Relaxed structures from a DFT study of the fcc Rh(111) / 7 atomic planes of Ta-terminated rock-salt TaN(111) / fcc Cu(111) junction

They can include metastable forms and reference structures, such as a clean host or a free molecule. Learned potentials proposed many of the starting structures, and made any amorphous part.

One of the parted halves (Cu65), relaxed in r2SCAN with the first 26 atoms held:
65
Lattice="9.2132 0 0 -4.6066 7.9789 0 0 0 43" pbc="T T F"
Cu 3.193 0.073 33.594
Cu 0.713 0.686 33.594
Cu 7.445 1.3 33.594
Cu 4.965 1.914 33.594
Cu 2.484 2.528 33.594
Cu 0.004 3.141 33.594
Cu 6.737 3.755 33.594
Cu 4.256 4.369 33.594
Cu 1.776 4.983 33.594
Cu -0.705 5.596 33.594
Cu -3.185 6.21 33.594
Cu 3.547 6.824 33.594
Cu 1.067 7.438 33.594
Cu 8.508 0.277 35.642
Cu 6.028 0.891 35.642
Cu 3.547 1.505 35.642
Cu 1.067 2.118 35.642
Cu -1.413 2.732 35.642
Cu 5.319 3.346 35.642
Cu 2.839 3.96 35.642
Cu 0.358 4.573 35.642
Cu -2.122 5.187 35.642
Cu 4.611 5.801 35.642
Cu 2.13 6.415 35.642
Cu -0.35 7.029 35.642
Cu -2.831 7.642 35.642
Cu 3.192 0.076 27.482
Cu 0.713 0.689 27.485
Cu 7.445 1.303 27.483
Cu 4.965 1.917 27.484
Cu 2.484 2.53 27.485
Cu 0.005 3.144 27.488
Cu 6.736 3.758 27.485
Cu 4.255 4.371 27.483
Cu 1.774 4.985 27.486
Cu -0.706 5.599 27.485
Cu -3.187 6.213 27.484
Cu 3.547 6.826 27.483
Cu 1.066 7.441 27.482
Cu 8.51 0.281 29.507
Cu 6.029 0.894 29.508
Cu 3.549 1.508 29.508
Cu 1.068 2.12 29.509
Cu -1.414 2.735 29.509
Cu 5.32 3.348 29.51
Cu 2.837 3.962 29.509
Cu 0.358 4.578 29.509
Cu -2.123 5.19 29.509
Cu 4.609 5.802 29.509
Cu 2.131 6.418 29.507
Cu -0.352 7.033 29.506
Cu -2.832 7.644 29.508
Cu 4.609 0.484 31.551
Cu 2.129 1.097 31.551
Cu -0.351 1.712 31.552
Cu 6.382 2.323 31.553
Cu 3.901 2.938 31.552
Cu 1.419 3.552 31.552
Cu -1.061 4.166 31.552
Cu 5.672 4.779 31.552
Cu 3.19 5.393 31.552
Cu 0.711 6.008 31.55
Cu -1.77 6.621 31.552
Cu 4.963 7.236 31.551
Cu 2.485 7.848 31.551
